Relaxed structures: R3c BiAlO3(11-20) on F-43m AlSb(110)

2 cells of BiAlO3(11-20) on 3 of AlSb(110), with [2-201] along [1-1-2]; the film is strained by −0.2% and −1.2% in the plane and +0.4% along its normal. The learned potential PET-MAD placed the film on the substrate, for up to three pairs of terminations. DFT then relaxed up to 6 Å on each side of the interface, with the rest of the substrate held and the rest of the film rigid, and the same atoms of each slab alone.

The strained slab of R3c BiAlO3(11-20) alone (28 Al, 28 Bi and 84 O atoms), relaxed in r2SCAN+rVV10:
140
Lattice="4.3594 6.1652 0 -8.7189 6.1652 0 0 0 32" pbc="T T F"
O 0.328 0.831 6.891
O -4.032 3.914 6.891
O -0.031 5.854 6.887
O -4.391 8.936 6.887
O -0.07 3.4 7.705
Bi -1.786 4.857 7.684
O -4.429 6.483 7.704
Bi -6.145 7.939 7.684
Bi 0.134 8.148 7.838
Bi -4.226 11.23 7.837
Al -0.765 1.727 8.026
Al -5.125 4.811 8.026
O 2.471 6.186 8.043
O -1.888 9.268 8.043
Al 1.065 4.962 8.055
Al -3.294 8.044 8.055
O -2.206 2.605 8.961
O -6.566 5.687 8.961
O 2.157 3.734 9.072
O -2.202 6.817 9.072
O 0.035 1.199 9.541
O -4.325 4.282 9.54
O 0.112 5.386 9.516
O -4.247 8.469 9.515
O -0.056 7.999 10.292
O -4.415 11.082 10.292
Al -3.113 3.291 10.57
Bi 0.401 3.322 10.615
Al -7.472 6.374 10.571
Bi -3.958 6.404 10.615
Al -0.958 6.367 10.597
Bi 2.577 6.396 10.647
Al -5.317 9.45 10.597
Bi -1.783 9.478 10.647
O -2.142 4.86 10.871
O -6.502 7.943 10.871
O 2.163 4.272 11.761
O -2.197 7.355 11.76
O -2.2 2.302 11.857
O -6.559 5.384 11.857
O -0.026 0.736 12.052
O -4.385 3.819 12.052
O -0.02 5.836 12.148
O -4.379 8.919 12.148
O -0.016 3.364 13.077
O -4.376 6.446 13.077
Al -0.967 1.77 13.303
Bi -1.777 4.837 13.307
Al -5.326 4.852 13.303
Al 1.213 4.852 13.302
Bi -6.137 7.92 13.307
Al -3.147 7.935 13.302
Bi 0.403 7.919 13.301
Bi -3.957 11.002 13.301
O 2.161 6.448 13.524
O -2.199 9.53 13.524
O -2.191 2.716 14.495
O -6.551 5.798 14.495
O 2.155 3.877 14.586
O -2.205 6.96 14.586
O -0.025 5.417 14.705
O -4.385 8.5 14.705
O -0.011 1.173 14.796
O -4.37 4.256 14.796
O -0.016 7.988 15.764
O -4.376 11.07 15.764
Al -3.147 3.311 15.989
Bi 0.403 3.296 15.988
Al -7.506 6.394 15.989
Bi -3.957 6.378 15.988
Al -0.967 6.394 15.99
Bi 2.582 6.378 15.994
Al -5.326 9.476 15.99
Bi -1.777 9.461 15.994
O -2.199 4.907 16.211
O -6.558 7.989 16.211
O 2.168 4.257 17.182
O -2.191 7.34 17.182
O -2.205 2.336 17.273
O -6.564 5.418 17.273
O -0.025 0.793 17.392
O -4.385 3.876 17.392
O -0.011 5.797 17.483
O -4.37 8.88 17.483
O -0.016 3.364 18.451
O -4.376 6.446 18.451
Al -0.967 1.77 18.677
Bi -1.777 4.837 18.681
Al -5.326 4.852 18.677
Al 1.213 4.852 18.676
Bi -6.137 7.92 18.681
Al -3.147 7.935 18.676
Bi 0.403 7.919 18.675
Bi -3.957 11.002 18.675
O 2.161 6.448 18.898
O -2.199 9.53 18.898
O -2.191 2.716 19.869
O 2.16 3.817 19.916
O -6.551 5.798 19.869
O -2.2 6.9 19.916
O -0.012 5.385 20.118
O -4.372 8.467 20.118
O -0.005 1.175 20.203
O -4.365 4.257 20.203
O 0.023 7.943 21.117
O -4.337 11.026 21.117
Bi 0.398 3.309 21.331
Bi -3.961 6.391 21.331
Al -3.142 3.282 21.385
Al -7.501 6.365 21.385
Al -0.94 6.37 21.402
Bi 2.581 6.41 21.355
Al -5.3 9.453 21.402
Bi -1.779 9.492 21.355
O -2.231 4.912 21.665
O -6.59 7.995 21.665
O 2.198 4.278 22.429
O -2.161 7.36 22.429
O -2.107 2.298 22.496
O -6.466 5.38 22.496
O -0.023 0.677 22.897
O -4.383 3.76 22.897
O -0.037 5.689 23.027
O -4.397 8.772 23.027
Al -1.109 1.872 23.927
O 0.284 3.116 23.931
Al -5.468 4.955 23.927
O -4.076 6.198 23.931
Al 1.414 4.803 23.957
Al -2.945 7.886 23.957
Bi -2.049 5.052 24.138
Bi -6.408 8.134 24.138
O 2.115 6.466 24.278
Bi 0.407 7.926 24.27
O -2.244 9.549 24.278
Bi -3.952 11.008 24.27
O -2.201 2.75 25.111
O 2.514 3.9 25.087
O -6.561 5.832 25.111
O -1.845 6.983 25.087

The interface (61 Al, 28 Bi, 84 O and 33 Sb atoms), relaxed in r2SCAN+rVV10:
206
Lattice="4.3594 6.1652 0 -8.7189 6.1652 0 0 0 56" pbc="T T F"
Sb -2.184 1.735 6.875
Sb -6.543 7.9 6.875
Sb -2.184 7.9 6.875
Al -0.007 0.486 7.685
Al -4.366 6.652 7.685
Al -0.007 6.652 7.685
Al -2.177 3.056 9.203
Al -6.537 9.221 9.203
Al -2.177 9.221 9.203
Sb -4.357 4.606 9.341
Sb 0.002 4.606 9.341
Sb -4.357 10.772 9.341
Al -0.001 0.02 11.501
Sb -2.178 1.57 11.456
Al -4.36 6.186 11.501
Al -0.001 6.186 11.501
Sb -6.538 7.736 11.456
Sb -2.178 7.736 11.456
Al -2.18 3.083 13.658
Al 2.18 3.083 13.658
Sb -4.359 4.624 13.658
Sb 0 4.624 13.658
Al -2.18 9.248 13.658
Sb -4.359 10.789 13.658
Al 0 0 15.838
Sb -2.18 1.541 15.838
Al -4.359 6.165 15.838
Al 0 6.165 15.838
Sb -6.539 7.707 15.838
Sb -2.18 7.707 15.838
Al -2.18 3.083 18.017
Al 2.18 3.083 18.017
Sb -4.359 4.624 18.017
Sb 0 4.624 18.017
Al -2.18 9.248 18.017
Sb -4.359 10.789 18.017
Al 0 0 20.197
Sb -2.18 1.541 20.197
Al -4.359 6.165 20.197
Al 0 6.165 20.197
Sb -6.539 7.707 20.197
Sb -2.18 7.707 20.197
Al -2.18 3.083 22.377
Al 2.18 3.083 22.377
Sb -4.359 4.624 22.377
Sb 0 4.624 22.377
Al -2.18 9.248 22.377
Sb -4.359 10.789 22.377
Al -4.38 6.18 24.542
Al 4.348 6.163 24.531
Sb -6.562 7.695 24.525
Sb -2.167 1.571 24.564
Al 0.022 6.172 24.577
Sb -2.175 7.691 24.563
Al -2.15 3.245 26.646
Sb -4.381 10.717 26.633
Sb -4.392 4.65 26.716
Al -6.541 9.191 26.711
Al -2.188 9.228 26.744
Sb 0.084 4.673 26.797
Sb -2.133 1.613 28.709
Al 4.315 6.103 28.752
Sb -6.631 7.668 28.864
Sb -2.283 7.675 28.934
Al -4.532 6.018 28.992
Al -0.022 6.281 28.951
O -1.9 2.77 30.328
O -4.593 4.922 30.359
O 0.001 6.029 30.676
O -4.641 9.345 30.959
Bi -0.359 8.669 31.177
Bi -4.378 11.477 31.437
O 2.469 6.632 31.681
O 0.277 3.65 31.789
Bi -6.571 8.556 31.835
O -2.096 9.95 31.765
Al -1.099 2.25 31.855
Al 1.117 5.391 31.939
Bi -2.309 5.486 31.899
Al -5.313 5.322 31.98
O -4.136 6.856 32.011
Al -3.344 8.56 31.96
O -1.772 7.565 32.697
O 2.429 4.375 32.914
O -4.21 4.404 33.029
O 0.039 1.454 33.143
O -2.184 2.845 33.133
O -6.424 6.017 33.19
O 0.337 6.034 33.406
O -4 9.079 33.544
O -2.009 5.303 34.118
Al -3.202 3.783 34.436
Al -7.586 6.928 34.445
Al -0.967 6.925 34.444
Bi 2.235 7.174 34.406
O -6.355 8.345 34.402
Al -5.38 9.991 34.488
Bi -2.241 10.264 34.526
Bi -0.005 4.026 34.567
Bi -4.479 7.118 34.627
O 0.197 8.329 34.733
O -4.175 11.418 34.72
O -1.886 3.065 35.696
O 2.073 4.421 35.737
O -2.252 7.488 35.706
O -6.315 6.086 35.757
O 0.235 1.46 35.946
O -4.092 4.55 35.92
O -0.153 5.882 35.921
O -4.473 9.047 35.998
O 2.352 6.796 36.947
O -2.008 9.879 36.947
Al -1.014 2.286 37.172
Al -5.373 5.369 37.172
Al 1.166 5.369 37.173
Bi -2.212 5.627 37.171
Al -3.194 8.451 37.173
Bi -6.571 8.71 37.171
Bi -0.032 8.71 37.177
Bi -4.391 11.793 37.177
O 0.174 3.712 37.395
O -4.185 6.794 37.395
O 2.466 4.53 38.365
O -1.894 7.612 38.365
O -2.247 2.849 38.456
O -6.607 5.932 38.456
O -0.069 1.307 38.576
O -4.428 4.39 38.576
O 0.285 6.072 38.666
O -4.075 9.154 38.666
O -2.008 5.255 39.634
O -6.367 8.338 39.634
Al -3.194 3.828 39.861
Bi -0.032 4.086 39.864
Al -7.553 6.91 39.861
Al -1.014 6.91 39.859
Bi -4.391 7.169 39.864
Bi 2.148 7.168 39.858
Al -5.373 9.992 39.859
Bi -2.212 10.251 39.858
O 0.174 8.336 40.082
O -4.185 11.418 40.082
O -1.894 2.988 41.053
O 2.112 4.39 41.143
O -6.253 6.071 41.053
O -2.247 7.473 41.143
O -0.069 5.931 41.263
O -4.428 9.014 41.263
O 0.285 1.448 41.353
O -4.075 4.53 41.353
O 2.352 6.796 42.322
O -2.008 9.879 42.322
Al -1.014 2.286 42.547
Al -5.373 5.369 42.547
Al 1.166 5.369 42.548
Bi -2.212 5.627 42.546
Al -3.194 8.451 42.548
Bi -6.571 8.71 42.546
Bi -0.032 8.71 42.551
Bi -4.391 11.793 42.551
O 0.174 3.712 42.769
O -4.185 6.794 42.769
O 2.466 4.53 43.74
O -1.894 7.612 43.74
O -2.21 2.852 43.857
O -6.569 5.935 43.857
O -0.071 1.276 43.967
O -4.431 4.358 43.967
O 0.284 6.093 44.017
O -4.075 9.175 44.017
O -2.07 5.265 44.909
O -6.429 8.348 44.909
Bi -0.148 4.001 45.09
Bi -4.507 7.084 45.09
Bi 2.098 7.13 45.221
Bi -2.261 10.212 45.221
Al -3.261 3.841 45.332
Al -7.621 6.923 45.332
Al -1.045 6.909 45.266
Al -5.404 9.992 45.266
O 0.215 8.296 45.547
O -4.144 11.378 45.547
O -1.842 3.135 46.428
O -6.201 6.217 46.428
O -0.219 5.723 46.507
O -4.578 8.806 46.507
O 2.189 4.342 46.71
O -2.17 7.425 46.71
O 0.315 1.563 46.839
O -4.045 4.645 46.839
O 1.984 6.894 47.57
O -2.375 9.977 47.57
Al -0.889 2.498 47.835
Al 0.97 5.363 47.801
Al -5.248 5.581 47.835
Al -3.39 8.445 47.801
Bi -2.091 5.59 47.996
Bi -6.45 8.672 47.996
O 0.395 3.714 48.379
O -3.965 6.797 48.379
Bi 0.516 8.286 48.394
Bi -3.843 11.369 48.394
O -0.058 6.316 49.038
O -4.417 9.399 49.038
O -2.014 2.75 49.173
O -6.373 5.833 49.173

The strained slab of R3c BiAlO3(11-20) alone (28 Al, 28 Bi and 84 O atoms), relaxed in r2SCAN+rVV10:
140
Lattice="4.3594 6.1652 0 -8.7189 6.1652 0 0 0 32" pbc="T T F"
O -1.528 2.985 6.613
O -2.438 7.839 6.634
O -0.052 6.229 6.921
O -6.069 4.607 6.971
O -4.484 9.629 7.19
Bi -3.756 11.515 7.182
Bi -0.582 8.31 7.277
Bi -1.714 4.889 7.421
O 2.575 6.566 7.712
Al -3.454 8.339 8.014
Al -1.282 2.027 8.074
O 0.131 4.12 8.249
Al 1.187 5.625 8.194
O -4.665 7.061 8.209
Bi -6.69 8.762 8.226
Al -5.342 5.48 8.282
O -6.934 5.763 9.138
O -1.796 8.006 9.121
O 0.117 1.617 9.193
O 2.367 4.452 9.224
O -2.299 2.858 9.308
O -4.524 4.534 9.473
O 0.383 6.334 9.621
O -4.001 9.179 9.651
O -1.984 5.36 10.325
O -6.345 8.264 10.322
Al -3.232 3.933 10.605
Al -7.671 6.899 10.609
Al -1.042 7.043 10.582
Bi -0.108 4.166 10.729
Al -5.355 10.084 10.688
Bi -2.212 10.159 10.703
Bi -4.391 7.165 10.816
Bi 2.074 7.279 10.796
O 0.165 8.45 11.049
O -4.267 11.511 10.998
O -6.261 6.157 11.835
O -1.896 3.136 11.908
O -2.275 7.573 11.925
O 2.086 4.415 11.973
O 0.26 1.54 12.134
O -0.103 6.008 12.122
O -4.507 9.043 12.134
O -4.058 4.65 12.186
O 2.335 6.871 13.156
O -2.025 9.954 13.156
Al -1.031 2.361 13.381
Al -5.391 5.443 13.381
Al 1.148 5.444 13.382
Bi -2.229 5.702 13.38
Al -3.211 8.526 13.382
Bi -6.588 8.785 13.38
Bi -0.049 8.785 13.386
Bi -4.408 11.867 13.386
O 0.157 3.787 13.604
O -4.202 6.869 13.604
O 2.449 4.604 14.575
O -1.911 7.687 14.575
O -2.264 2.924 14.665
O -6.624 6.006 14.665
O -0.086 1.382 14.785
O -4.445 4.465 14.785
O 0.268 6.146 14.875
O -4.092 9.229 14.875
O -2.025 5.33 15.843
O -6.384 8.412 15.843
Al -3.211 3.902 16.07
Bi -0.049 4.161 16.073
Al -7.571 6.985 16.07
Al -1.031 6.985 16.069
Bi -4.408 7.243 16.073
Bi 2.131 7.243 16.067
Al -5.391 10.067 16.069
Bi -2.229 10.326 16.067
O 0.157 8.411 16.291
O -4.202 11.493 16.291
O -1.911 3.063 17.262
O -6.27 6.146 17.262
O 2.095 4.465 17.352
O -2.264 7.548 17.352
O -0.086 6.006 17.472
O -4.446 9.088 17.472
O 0.268 1.523 17.562
O -4.092 4.605 17.562
O 2.335 6.871 18.53
O -2.025 9.954 18.53
Al -1.031 2.361 18.756
Al -5.391 5.443 18.756
Al 1.148 5.444 18.757
Bi -2.229 5.702 18.755
Al -3.211 8.526 18.757
Bi -6.588 8.785 18.755
Bi -0.049 8.785 18.76
Bi -4.408 11.867 18.76
O 0.157 3.787 18.978
O -4.202 6.869 18.978
O 2.449 4.604 19.949
O -1.911 7.687 19.949
O -2.227 2.927 20.066
O -6.587 6.01 20.066
O -0.089 1.351 20.176
O -4.448 4.433 20.176
O 0.267 6.167 20.226
O -4.092 9.25 20.226
O -2.087 5.34 21.118
O -6.447 8.422 21.118
Bi -0.165 4.076 21.299
Bi -4.525 7.159 21.299
Bi 2.081 7.204 21.43
Bi -2.278 10.287 21.43
Al -3.279 3.916 21.541
Al -7.638 6.998 21.541
Al -1.062 6.984 21.475
Al -5.421 10.067 21.475
O 0.198 8.371 21.756
O -4.162 11.453 21.756
O -1.859 3.21 22.637
O -6.218 6.292 22.637
O -0.236 5.798 22.716
O -4.595 8.88 22.716
O 2.172 4.417 22.919
O -2.188 7.499 22.919
O 0.297 1.638 23.048
O -4.062 4.72 23.048
O 1.967 6.969 23.779
O -2.392 10.052 23.779
Al -0.906 2.573 24.044
Al 0.953 5.438 24.01
Al -5.265 5.656 24.044
Al -3.407 8.52 24.01
Bi -2.108 5.664 24.204
Bi -6.468 8.747 24.204
O 0.377 3.789 24.588
O -3.982 6.872 24.588
Bi 0.499 8.361 24.603
Bi -3.86 11.444 24.603
O -0.075 6.391 25.247
O -4.435 9.474 25.247
O -2.031 2.825 25.382
O -6.39 5.908 25.382

The strained slab of R3c BiAlO3(11-20) alone (28 Al, 28 Bi and 84 O atoms), relaxed in r2SCAN+rVV10:
140
Lattice="4.3594 6.1652 0 -8.7189 6.1652 0 0 0 32" pbc="T T F"
O -0.224 5.815 6.617
O -5.654 5.351 6.714
Bi 2.647 5.035 6.782
O -5.406 9.132 6.946
O -4.11 11.92 7.086
O 0.63 8.768 7.167
O -0.882 3.057 7.276
Bi -3.805 4.926 7.405
Bi 1.046 1.856 7.678
Bi -1.014 7.506 7.661
Al -6.998 5.061 7.767
Al -0.277 4.649 7.883
Al -2.231 2.177 7.997
Al -4.248 8.617 8.113
O -2.774 9.54 8.136
O 2.076 6.604 8.202
O -3.73 6.938 8.435
O 1.275 3.989 8.485
O -0.91 5.645 9.205
O -6.803 6.105 9.245
O -0.138 1.503 9.41
O -4.596 4.455 9.355
O -2.414 2.82 9.606
O -4.898 8.77 9.711
O -0.828 8.05 10.047
Bi -4.788 6.526 10.407
O -4.985 11.36 10.437
Bi 2.012 6.546 10.522
Al -7.998 6.561 10.618
Al -3.583 3.634 10.689
Bi -2.347 9.545 10.658
Bi -0.26 3.263 10.803
Al -1.501 6.48 10.756
Al -5.799 9.724 10.878
O -7.03 8.261 11.043
O -2.734 5.199 11.052
O 1.641 4.545 11.814
O -2.681 7.675 11.8
O -0.64 1.23 11.909
O -5.004 4.051 11.967
O -7.16 5.685 12.001
O -2.852 2.616 12.069
O -0.504 6.053 12.193
O -4.881 9.203 12.33
O -0.55 3.588 13.167
O -4.91 6.671 13.167
Al -1.501 1.994 13.393
Al -5.86 5.077 13.393
Bi -2.311 5.062 13.397
Al 0.678 5.077 13.392
Bi -6.671 8.144 13.397
Bi -0.132 8.144 13.391
Al -3.681 8.159 13.392
Bi -4.491 11.226 13.391
O 1.627 6.672 13.614
O -2.733 9.755 13.614
O -2.725 2.94 14.585
O -7.085 6.023 14.585
O 1.62 4.102 14.676
O -2.739 7.184 14.676
O -0.559 5.642 14.795
O -4.919 8.724 14.795
O -0.545 1.398 14.886
O -4.904 4.481 14.886
O -0.55 8.212 15.854
O -4.91 11.295 15.854
Al -3.681 3.536 16.079
Bi -0.132 3.52 16.078
Al -8.04 6.618 16.079
Bi -4.491 6.603 16.078
Al -1.501 6.618 16.08
Bi 2.048 6.603 16.084
Al -5.86 9.701 16.08
Bi -2.311 9.685 16.084
O -2.733 5.131 16.301
O -7.092 8.214 16.301
O 1.634 4.481 17.272
O -2.725 7.564 17.272
O -2.739 2.56 17.363
O -7.098 5.643 17.363
O -0.559 1.018 17.483
O -4.919 4.1 17.483
O -0.545 6.022 17.573
O -4.904 9.104 17.573
O -0.55 3.588 18.541
O -4.91 6.671 18.541
Al -1.501 1.994 18.767
Al -5.86 5.077 18.767
Bi -2.311 5.062 18.771
Al 0.678 5.077 18.766
Bi -6.671 8.144 18.771
Bi -0.132 8.144 18.765
Al -3.681 8.159 18.766
Bi -4.491 11.226 18.765
O 1.627 6.672 18.988
O -2.733 9.755 18.988
O -2.725 2.94 19.959
O -7.085 6.023 19.959
O 1.6 4.105 20.077
O -2.76 7.187 20.077
O -0.574 5.646 20.15
O -4.933 8.729 20.15
O -0.526 1.432 20.266
O -4.886 4.514 20.266
O -0.583 8.235 21.128
O -4.943 11.317 21.128
Bi -0.121 3.441 21.389
Bi -4.48 6.523 21.389
Bi 2.015 6.534 21.415
Bi -2.344 9.617 21.415
Al -3.694 3.519 21.483
Al -8.053 6.601 21.483
Al -1.49 6.606 21.478
Al -5.849 9.689 21.478
O -2.714 5.117 21.735
O -7.074 8.199 21.735
O -2.825 2.454 22.692
O 1.709 4.47 22.724
O -7.184 5.536 22.692
O -2.651 7.553 22.724
O -0.384 6.179 22.848
O -4.743 9.261 22.848
O -0.542 0.983 22.899
O -4.902 4.065 22.899
Al -1.597 1.992 23.941
O -0.548 3.587 23.853
Al -5.956 5.075 23.941
O -4.907 6.67 23.853
Al 0.625 5.181 23.965
Al -3.735 8.264 23.965
O 1.723 6.633 24.4
Bi -0.031 7.938 24.384
O -2.636 9.716 24.4
Bi -4.39 11.02 24.384
Bi -2.211 4.876 24.488
Bi -6.57 7.959 24.488
O -2.563 2.884 25.265
O -6.922 5.967 25.265
O -0.447 5.645 25.388
O -4.806 8.728 25.388
